Relaxed structures: Pnma LaCrO3(001) on Pna21 CdP2(100)

2 cells of LaCrO3(001) on 3 of CdP2(100), with [100] along [010]; the film is strained by +0.2% and −1.2% in the plane and +0.4% along its normal. The learned potential PET-MAD placed the film on the substrate, for up to three pairs of terminations. DFT then relaxed up to 6 Å on each side of the interface, with the rest of the substrate held and the rest of the film rigid, and the same atoms of each slab alone.

The interface (24 Cd, 28 Cr, 28 La, 84 O and 48 P atoms), relaxed in r2SCAN+rVV10:
212
Lattice="0 5.4024 0 -15.5102 0 0 0 0 51.2" pbc="T T F"
P -10.988 2.498 6.6
P -5.818 2.498 6.6
P -0.648 2.498 6.6
Cd -12.715 0.645 6.885
Cd -7.545 0.645 6.885
Cd -2.375 0.645 6.885
P -12.099 3.843 7.892
P -6.929 3.843 7.892
P -1.759 3.843 7.892
P -14.8 1.497 8.044
P -9.63 1.497 8.044
P -4.46 1.497 8.044
P -13.722 3.017 9.15
P -8.552 3.017 9.15
P -3.382 3.017 9.15
Cd -15.496 4.845 9.491
Cd -10.326 4.845 9.491
Cd -5.156 4.845 9.491
Cd -12.922 2.16 11.384
Cd -7.752 2.16 11.384
Cd -2.582 2.16 11.384
P -11.135 0.318 11.719
P -5.965 0.318 11.719
P -0.795 0.318 11.719
P -12.153 4.176 12.842
P -6.983 4.176 12.842
P -1.813 4.176 12.842
P -14.738 1.226 12.967
P -9.568 1.226 12.967
P -4.398 1.226 12.967
P -13.72 5.085 14.091
P -8.55 5.085 14.091
P -3.38 5.085 14.091
Cd -15.507 3.242 14.425
Cd -10.337 3.242 14.425
Cd -5.167 3.242 14.425
Cd -12.922 0.541 16.343
Cd -7.752 0.541 16.343
Cd -2.582 0.541 16.343
P -11.135 2.384 16.678
P -5.965 2.384 16.678
P -0.795 2.384 16.678
P -12.153 3.927 17.802
P -6.983 3.927 17.802
P -1.813 3.927 17.802
P -14.738 1.475 17.926
P -9.568 1.475 17.926
P -4.398 1.475 17.926
P -13.72 3.019 19.05
P -8.55 3.019 19.05
P -3.38 3.019 19.05
Cd -15.507 4.861 19.385
Cd -10.337 4.861 19.385
Cd -5.167 4.861 19.385
Cd -7.649 2.1 21.228
Cd -13.045 2.143 21.337
Cd -2.592 2.074 21.312
P -11.26 0.287 21.573
P -0.812 0.222 21.685
P -5.897 0.255 21.689
P -9.566 1.182 22.666
P -7.072 4.171 22.729
P -1.838 4.071 22.794
P -12.256 4.178 22.771
P -4.306 1.078 22.998
P -14.798 1.17 22.966
Cd -10.249 3.232 23.97
P -8.574 5.213 24.003
Cd -5.21 3.158 24.142
Cd -15.396 3.348 24.224
P -3.33 4.928 24.184
P -13.593 5.226 24.182
O -14.175 2.291 25.943
O -10.425 2.268 25.947
O -6.274 2.287 25.926
O -2.636 2.273 25.903
O -0.618 4.056 26.529
La -8.348 1.348 26.786
La -0.673 1.339 26.845
O -8.364 3.861 26.847
La -12.322 1.246 26.879
La -4.419 1.2 26.92
Cr -14.212 3.911 26.943
Cr -2.546 3.883 26.881
Cr -6.456 3.842 27.041
Cr -10.284 3.862 27.036
O -12.249 4.035 27.167
O -4.5 4.016 27.187
O -14.416 0.122 28.093
O -10.097 0.141 28.061
O -6.639 0.133 28.072
O -2.354 0.081 28.115
O -2.303 2.839 28.475
O -14.425 2.883 28.529
O -10.17 2.894 28.61
O -6.579 2.886 28.619
O -12.267 1.314 29.319
O -4.484 1.318 29.336
Cr -14.193 1.292 29.668
Cr -10.335 1.285 29.672
Cr -6.418 1.278 29.685
Cr -2.556 1.293 29.669
La -12.277 3.905 29.686
La -4.466 3.903 29.683
La -8.376 4.132 29.651
La -0.629 4.121 29.661
O -8.376 1.257 30.002
O -0.622 1.259 30.008
O -13.947 5.197 30.912
O -10.576 5.188 30.909
O -6.171 5.165 30.894
O -2.807 5.225 30.94
O -6.172 2.442 31.246
O -13.925 2.477 31.212
O -10.593 2.464 31.219
O -2.831 2.51 31.177
O -8.375 3.939 32.057
O -0.62 3.939 32.057
La -12.25 1.192 32.419
La -4.495 1.192 32.419
Cr -14.194 3.976 32.438
Cr -10.316 3.977 32.437
Cr -6.438 3.976 32.438
Cr -2.561 3.977 32.437
La -8.381 1.36 32.458
La -0.626 1.36 32.458
O -12.257 4.007 32.818
O -4.502 4.007 32.818
O -10.041 0.014 33.722
O -2.286 0.014 33.722
O -14.476 0.062 33.684
O -6.721 0.062 33.684
O -10.042 2.716 33.92
O -2.287 2.716 33.92
O -14.475 2.764 33.959
O -6.72 2.764 33.959
O -12.257 1.304 34.825
O -4.502 1.304 34.825
Cr -14.194 1.275 35.206
Cr -10.316 1.275 35.206
Cr -6.439 1.275 35.206
Cr -2.561 1.275 35.206
La -12.25 3.893 35.225
La -4.495 3.893 35.225
La -8.383 4.061 35.186
La -0.628 4.061 35.186
O -8.376 1.24 35.586
O -0.62 1.24 35.586
O -13.913 5.188 36.451
O -10.592 5.236 36.489
O -6.158 5.188 36.451
O -2.837 5.236 36.489
O -13.912 2.486 36.727
O -10.591 2.535 36.688
O -6.156 2.486 36.727
O -2.836 2.535 36.688
O -8.375 3.939 37.593
O -0.62 3.939 37.593
La -12.25 1.192 37.954
La -4.495 1.192 37.954
La -8.381 1.36 37.993
La -0.626 1.36 37.993
Cr -14.194 3.976 37.973
Cr -10.316 3.977 37.972
Cr -6.438 3.976 37.973
Cr -2.561 3.977 37.972
O -12.257 4.007 38.353
O -4.502 4.007 38.353
O -14.476 0.062 39.219
O -6.721 0.062 39.219
O -10.041 0.014 39.257
O -2.286 0.014 39.257
O -10.016 2.718 39.467
O -2.261 2.718 39.467
O -14.499 2.754 39.496
O -6.744 2.754 39.496
O -12.258 1.378 40.396
O -4.503 1.378 40.396
Cr -14.206 1.286 40.751
Cr -10.309 1.281 40.754
Cr -6.451 1.286 40.751
Cr -2.554 1.281 40.754
La -12.249 3.862 40.75
La -4.494 3.862 40.75
La -8.383 4.024 40.784
La -0.628 4.024 40.784
O -8.38 1.168 41.137
O -0.624 1.168 41.137
O -13.916 5.156 41.878
O -10.612 5.174 41.903
O -6.161 5.156 41.878
O -2.857 5.174 41.903
O -14.043 2.527 42.323
O -10.471 2.541 42.302
O -6.288 2.527 42.323
O -2.716 2.541 42.302
O -8.382 3.853 43.419
O -0.627 3.853 43.419
Cr -14.123 4.15 43.477
Cr -6.368 4.15 43.477
Cr -10.386 4.155 43.489
Cr -2.63 4.155 43.489
La -12.252 1.253 43.59
La -8.378 1.292 43.562
La -4.497 1.253 43.59
La -0.623 1.292 43.562
O -12.251 3.714 43.916
O -4.496 3.714 43.916
O -14.238 0.333 44.501
O -10.268 0.343 44.514
O -6.482 0.333 44.501
O -2.513 0.343 44.514

The strained slab of Pnma LaCrO3(001) alone (28 Cr, 28 La and 84 O atoms), relaxed in r2SCAN+rVV10:
140
Lattice="0 5.4024 0 -15.5102 0 0 0 0 32" pbc="T T F"
O -14.163 2.061 6.735
O -10.377 2.054 6.732
O -6.408 2.061 6.735
O -2.622 2.054 6.732
O -8.391 3.944 7.427
O -0.636 3.943 7.428
La -12.271 1.139 7.677
La -4.516 1.139 7.677
La -8.394 1.203 7.667
La -0.639 1.203 7.667
Cr -14.255 3.678 7.744
Cr -10.284 3.674 7.738
Cr -6.5 3.677 7.744
Cr -2.529 3.674 7.738
O -12.268 3.824 7.879
O -4.513 3.823 7.878
O -14.356 5.338 8.903
O -10.18 5.327 8.917
O -6.601 5.338 8.903
O -2.426 5.327 8.917
O -14.458 2.72 9.329
O -10.067 2.709 9.314
O -6.703 2.72 9.329
O -2.312 2.709 9.314
O -12.268 1.266 10.1
O -4.513 1.266 10.1
La -12.262 3.805 10.425
La -4.507 3.806 10.425
Cr -14.192 1.154 10.463
Cr -10.343 1.156 10.459
Cr -6.437 1.154 10.463
Cr -2.588 1.156 10.459
La -8.391 4.003 10.457
La -0.636 4.002 10.457
O -8.39 1.087 10.79
O -0.634 1.087 10.79
O -13.914 5.068 11.696
O -10.619 5.092 11.717
O -6.159 5.068 11.696
O -2.864 5.092 11.717
O -13.957 2.353 12.005
O -10.586 2.378 11.978
O -6.202 2.353 12.005
O -2.831 2.378 11.978
O -8.388 3.829 12.846
O -0.633 3.829 12.846
La -12.263 1.081 13.208
La -4.508 1.081 13.208
La -8.395 1.25 13.247
La -0.64 1.25 13.247
Cr -14.207 3.866 13.227
Cr -10.329 3.866 13.226
Cr -6.452 3.866 13.227
Cr -2.574 3.866 13.226
O -12.27 3.897 13.607
O -4.515 3.897 13.607
O -10.055 5.306 14.511
O -2.3 5.306 14.511
O -14.489 5.354 14.473
O -6.734 5.354 14.473
O -10.056 2.605 14.709
O -2.301 2.605 14.709
O -14.489 2.653 14.748
O -6.734 2.653 14.748
O -12.27 1.193 15.614
O -4.515 1.193 15.614
Cr -14.207 1.165 15.995
Cr -10.33 1.165 15.995
Cr -6.452 1.165 15.995
Cr -2.575 1.165 15.995
La -12.264 3.782 16.014
La -4.508 3.782 16.014
La -8.396 3.95 15.975
La -0.641 3.95 15.975
O -8.389 1.13 16.375
O -0.634 1.13 16.375
O -13.927 5.077 17.24
O -6.172 5.077 17.24
O -10.605 5.125 17.277
O -2.85 5.125 17.277
O -13.925 2.376 17.516
O -10.604 2.424 17.477
O -6.17 2.376 17.516
O -2.849 2.424 17.477
O -8.388 3.829 18.381
O -0.633 3.829 18.381
La -12.263 1.081 18.743
La -4.508 1.081 18.743
La -8.395 1.25 18.782
La -0.64 1.25 18.782
Cr -14.207 3.866 18.762
Cr -10.329 3.866 18.761
Cr -6.452 3.866 18.762
Cr -2.574 3.866 18.761
O -12.27 3.897 19.142
O -4.515 3.897 19.142
O -10.055 5.306 20.046
O -2.3 5.306 20.046
O -14.489 5.354 20.008
O -6.734 5.354 20.008
O -14.512 2.643 20.285
O -10.03 2.607 20.255
O -6.757 2.643 20.285
O -2.275 2.607 20.255
O -12.272 1.267 21.185
O -4.516 1.267 21.185
Cr -14.22 1.175 21.54
Cr -10.322 1.17 21.543
Cr -6.465 1.175 21.54
Cr -2.567 1.17 21.543
La -12.263 3.752 21.539
La -4.508 3.752 21.539
La -8.397 3.914 21.573
La -0.642 3.914 21.573
O -8.393 1.057 21.926
O -0.638 1.057 21.926
O -13.93 5.045 22.667
O -6.175 5.045 22.667
O -10.625 5.064 22.692
O -2.87 5.064 22.692
O -14.056 2.417 23.111
O -10.485 2.43 23.091
O -6.301 2.417 23.111
O -2.729 2.43 23.091
O -8.396 3.742 24.208
O -0.64 3.742 24.208
Cr -14.137 4.039 24.266
Cr -10.399 4.045 24.278
Cr -6.382 4.039 24.266
Cr -2.644 4.045 24.278
La -12.266 1.143 24.379
La -4.511 1.143 24.379
La -8.391 1.182 24.35
La -0.636 1.182 24.35
O -12.264 3.603 24.704
O -4.509 3.603 24.704
O -14.251 0.222 25.29
O -10.282 0.232 25.303
O -6.496 0.222 25.29
O -2.527 0.232 25.303

The interface (24 Cd, 28 Cr, 28 La, 84 O and 48 P atoms), relaxed in r2SCAN+rVV10:
212
Lattice="0 5.4024 0 -15.5102 0 0 0 0 51.2" pbc="T T F"
P -10.988 2.498 6.581
P -5.818 2.498 6.581
P -0.648 2.498 6.581
Cd -12.715 0.645 6.866
Cd -7.545 0.645 6.866
Cd -2.375 0.645 6.866
P -12.099 3.843 7.873
P -6.929 3.843 7.873
P -1.759 3.843 7.873
P -14.8 1.497 8.025
P -9.63 1.497 8.025
P -4.46 1.497 8.025
P -13.722 3.017 9.132
P -8.552 3.017 9.132
P -3.382 3.017 9.132
Cd -15.496 4.845 9.472
Cd -10.326 4.845 9.472
Cd -5.156 4.845 9.472
Cd -12.922 2.16 11.365
Cd -7.752 2.16 11.365
Cd -2.582 2.16 11.365
P -11.135 0.318 11.7
P -5.965 0.318 11.7
P -0.795 0.318 11.7
P -12.153 4.176 12.824
P -6.983 4.176 12.824
P -1.813 4.176 12.824
P -14.738 1.226 12.948
P -9.568 1.226 12.948
P -4.398 1.226 12.948
P -13.72 5.085 14.072
P -8.55 5.085 14.072
P -3.38 5.085 14.072
Cd -15.507 3.242 14.407
Cd -10.337 3.242 14.407
Cd -5.167 3.242 14.407
Cd -12.922 0.541 16.325
Cd -7.752 0.541 16.325
Cd -2.582 0.541 16.325
P -11.135 2.384 16.66
P -5.965 2.384 16.66
P -0.795 2.384 16.66
P -12.153 3.927 17.784
P -6.983 3.927 17.784
P -1.813 3.927 17.784
P -14.738 1.475 17.908
P -9.568 1.475 17.908
P -4.398 1.475 17.908
P -13.72 3.019 19.032
P -8.55 3.019 19.032
P -3.38 3.019 19.032
Cd -15.507 4.861 19.367
Cd -10.337 4.861 19.367
Cd -5.167 4.861 19.367
Cd -12.845 2.143 21.237
Cd -7.789 2.105 21.274
Cd -2.663 2.205 21.334
P -11.105 0.295 21.644
P -5.922 0.33 21.63
P -0.904 0.329 21.566
P -7.076 4.194 22.634
P -14.744 1.2 22.693
P -12.237 4.195 22.731
P -1.851 4.215 22.803
P -9.535 1.183 22.925
P -4.415 1.222 22.965
Cd -15.345 3.249 24.044
P -3.517 4.924 24.039
P -13.704 5.251 24.022
P -8.481 5.057 24.061
Cd -10.365 3.278 24.209
Cd -5.525 3.134 24.289
O -3.034 0.131 25.469
O -6.952 2.205 25.882
O -10.809 0.225 25.951
O -14.905 2.208 25.953
O -5.087 3.958 26.547
La -12.73 1.205 26.766
O -12.813 3.833 26.823
Cr -3.123 3.918 26.802
La -8.957 1.203 26.883
Cr -10.876 3.962 26.935
La -5.065 1.198 26.991
La -1.166 1.177 26.982
Cr -14.693 3.817 27.004
Cr -6.982 3.783 26.972
O -1.165 4.021 27.09
O -8.902 3.868 27.199
O -14.559 0.115 28.027
O -6.788 0.037 28.088
O -11.017 2.37 28.126
O -3.291 2.5 28.144
O -3.365 5.242 28.348
O -6.733 2.781 28.535
O -14.694 2.854 28.609
O -11.021 5.039 28.562
O -8.914 1.22 29.35
O -1.187 1.198 29.342
La -12.789 3.92 29.649
La -1.22 3.896 29.648
Cr -14.754 1.216 29.68
Cr -10.853 1.186 29.674
Cr -7.008 1.216 29.69
Cr -3.115 1.216 29.666
La -8.972 3.88 29.663
La -5.019 3.986 29.678
O -12.817 1.23 29.987
O -5.051 1.23 29.982
O -15.01 5.09 30.873
O -7.225 5.102 30.889
O -10.617 2.599 31.03
O -2.864 5.266 31.038
O -2.853 2.575 31.056
O -10.589 5.315 31.122
O -7.238 2.396 31.236
O -15.011 2.375 31.251
O -12.814 3.892 32.059
O -5.059 3.892 32.059
La -8.939 1.144 32.42
La -1.184 1.144 32.42
Cr -14.751 3.929 32.439
Cr -10.873 3.929 32.438
Cr -6.996 3.929 32.439
Cr -3.118 3.929 32.438
La -12.808 1.313 32.459
La -5.053 1.313 32.459
O -8.932 3.96 32.819
O -1.177 3.96 32.819
O -14.468 0.014 33.685
O -6.713 0.014 33.685
O -11.148 5.369 33.723
O -3.393 5.369 33.723
O -11.147 2.668 33.921
O -3.392 2.668 33.921
O -14.469 2.716 33.96
O -6.714 2.716 33.96
O -8.932 1.256 34.826
O -1.177 1.256 34.826
Cr -14.75 1.228 35.207
Cr -10.873 1.228 35.207
Cr -6.995 1.228 35.207
Cr -3.118 1.228 35.207
La -8.939 3.845 35.226
La -1.184 3.845 35.226
La -12.806 4.013 35.187
La -5.051 4.013 35.187
O -12.814 1.193 35.587
O -5.058 1.193 35.587
O -15.031 5.14 36.452
O -7.276 5.14 36.452
O -10.597 5.188 36.49
O -2.842 5.188 36.49
O -15.033 2.439 36.728
O -7.278 2.439 36.728
O -10.598 2.487 36.689
O -2.843 2.487 36.689
O -12.814 3.892 37.594
O -5.059 3.892 37.594
La -8.939 1.144 37.955
La -1.184 1.144 37.955
La -12.808 1.313 37.994
La -5.053 1.313 37.994
Cr -14.751 3.929 37.974
Cr -10.873 3.929 37.974
Cr -6.996 3.929 37.974
Cr -3.118 3.929 37.974
O -8.932 3.96 38.355
O -1.177 3.96 38.355
O -14.468 0.014 39.22
O -6.713 0.014 39.22
O -11.168 2.616 39.346
O -3.413 2.616 39.346
O -11.148 5.369 39.258
O -3.393 5.369 39.258
O -14.513 2.744 39.55
O -6.758 2.744 39.55
O -8.921 1.22 40.417
O -1.166 1.22 40.417
Cr -14.74 1.237 40.747
Cr -10.874 1.24 40.739
Cr -6.985 1.237 40.747
Cr -3.119 1.24 40.739
La -8.923 3.914 40.748
La -1.168 3.914 40.748
La -12.765 3.979 40.764
La -5.01 3.979 40.764
O -12.82 1.246 41.077
O -5.065 1.246 41.077
O -14.903 5.075 41.847
O -7.147 5.075 41.847
O -10.638 2.727 41.892
O -2.883 2.727 41.892
O -10.711 5.367 42.257
O -2.956 5.367 42.257
O -14.945 2.433 42.487
O -7.19 2.433 42.487
O -12.777 3.927 43.374
O -5.022 3.927 43.374
La -12.837 1.194 43.513
La -5.082 1.194 43.513
Cr -10.841 3.668 43.497
Cr -3.086 3.668 43.497
Cr -14.815 4.115 43.484
Cr -7.06 4.115 43.484
La -8.976 1.163 43.637
La -1.221 1.163 43.637
O -8.999 4.007 43.842
O -1.244 4.007 43.842
O -14.69 0.257 44.544
O -6.935 0.257 44.544
O -10.947 2.066 44.539
O -3.192 2.066 44.539

The strained slab of Pnma LaCrO3(001) alone (28 Cr, 28 La and 84 O atoms), relaxed in r2SCAN+rVV10:
140
Lattice="0 5.4024 0 -15.5102 0 0 0 0 32" pbc="T T F"
O -10.886 0.035 6.714
O -3.13 0.034 6.714
O -14.863 1.869 6.733
O -7.108 1.869 6.733
O -12.867 3.622 7.446
O -5.112 3.622 7.446
La -12.857 0.962 7.622
La -5.102 0.962 7.622
La -8.984 0.936 7.727
La -1.229 0.936 7.727
Cr -14.766 3.468 7.75
Cr -7.011 3.468 7.75
Cr -10.972 3.829 7.729
Cr -3.217 3.829 7.73
O -8.989 3.665 7.864
O -1.234 3.664 7.864
O -11.093 2.155 8.892
O -3.339 2.155 8.892
O -14.605 5.18 8.851
O -6.85 5.18 8.851
O -11.094 4.776 9.322
O -3.339 4.776 9.322
O -14.68 2.555 9.379
O -6.925 2.555 9.379
O -8.989 0.938 10.155
O -1.234 0.939 10.155
La -9.028 3.618 10.434
La -1.273 3.618 10.434
Cr -14.815 0.931 10.465
Cr -10.919 0.941 10.462
Cr -7.06 0.931 10.465
Cr -3.164 0.941 10.462
La -12.881 3.671 10.478
La -5.126 3.671 10.478
O -12.866 0.952 10.774
O -5.111 0.951 10.775
O -15.047 4.812 11.668
O -7.293 4.812 11.668
O -10.675 2.334 11.81
O -2.921 2.334 11.81
O -10.66 5.042 11.894
O -2.905 5.042 11.894
O -15.044 2.104 12.04
O -7.288 2.104 12.04
O -12.87 3.62 12.851
O -5.115 3.62 12.851
La -8.996 0.872 13.213
La -1.24 0.872 13.213
Cr -14.807 3.656 13.231
Cr -10.929 3.657 13.231
Cr -7.052 3.656 13.231
Cr -3.174 3.657 13.231
La -12.864 1.041 13.251
La -5.109 1.041 13.251
O -8.989 3.688 13.612
O -1.234 3.688 13.612
O -14.525 5.145 14.478
O -11.204 5.097 14.515
O -6.77 5.145 14.478
O -3.449 5.097 14.515
O -11.203 2.396 14.714
O -3.448 2.396 14.714
O -14.525 2.444 14.752
O -6.77 2.444 14.752
O -8.989 0.984 15.619
O -1.234 0.984 15.619
Cr -14.807 0.956 16
Cr -10.929 0.956 15.999
Cr -7.052 0.956 16
Cr -3.174 0.956 15.999
La -8.995 3.573 16.018
La -1.24 3.573 16.018
La -12.862 3.741 15.979
La -5.107 3.741 15.979
O -12.87 0.921 16.379
O -5.115 0.921 16.379
O -15.087 4.868 17.244
O -7.332 4.868 17.244
O -10.653 4.916 17.282
O -2.898 4.916 17.282
O -15.089 2.167 17.521
O -10.654 2.215 17.482
O -7.334 2.167 17.521
O -2.899 2.215 17.482
O -12.87 3.62 18.386
O -5.115 3.62 18.386
La -8.996 0.872 18.748
La -1.24 0.872 18.748
La -12.864 1.041 18.787
La -5.109 1.041 18.787
Cr -14.807 3.656 18.767
Cr -10.929 3.657 18.766
Cr -7.052 3.656 18.767
Cr -3.174 3.657 18.766
O -8.989 3.688 19.147
O -1.234 3.688 19.147
O -14.525 5.145 20.013
O -6.77 5.145 20.013
O -11.224 2.344 20.138
O -3.469 2.344 20.138
O -11.204 5.097 20.05
O -3.449 5.097 20.05
O -14.569 2.472 20.343
O -6.814 2.472 20.343
O -8.977 0.948 21.21
O -1.222 0.948 21.21
Cr -14.796 0.965 21.539
Cr -10.931 0.968 21.531
Cr -7.041 0.965 21.539
Cr -3.175 0.968 21.531
La -8.98 3.643 21.54
La -1.224 3.643 21.54
La -12.822 3.707 21.556
La -5.067 3.707 21.556
O -12.876 0.974 21.869
O -5.121 0.974 21.869
O -14.959 4.803 22.639
O -7.204 4.803 22.639
O -10.694 2.455 22.684
O -2.939 2.455 22.684
O -10.767 5.095 23.049
O -3.012 5.095 23.049
O -15.001 2.161 23.279
O -7.246 2.161 23.279
O -12.834 3.655 24.166
O -5.079 3.655 24.166
La -12.893 0.922 24.305
La -5.138 0.922 24.305
Cr -10.897 3.396 24.29
Cr -3.142 3.396 24.29
Cr -14.871 3.843 24.276
Cr -7.116 3.843 24.276
La -9.033 0.891 24.43
La -1.277 0.891 24.43
O -9.055 3.735 24.634
O -1.3 3.735 24.634
O -11.003 1.794 25.331
O -3.248 1.794 25.331
O -14.746 5.387 25.337
O -6.991 5.387 25.337
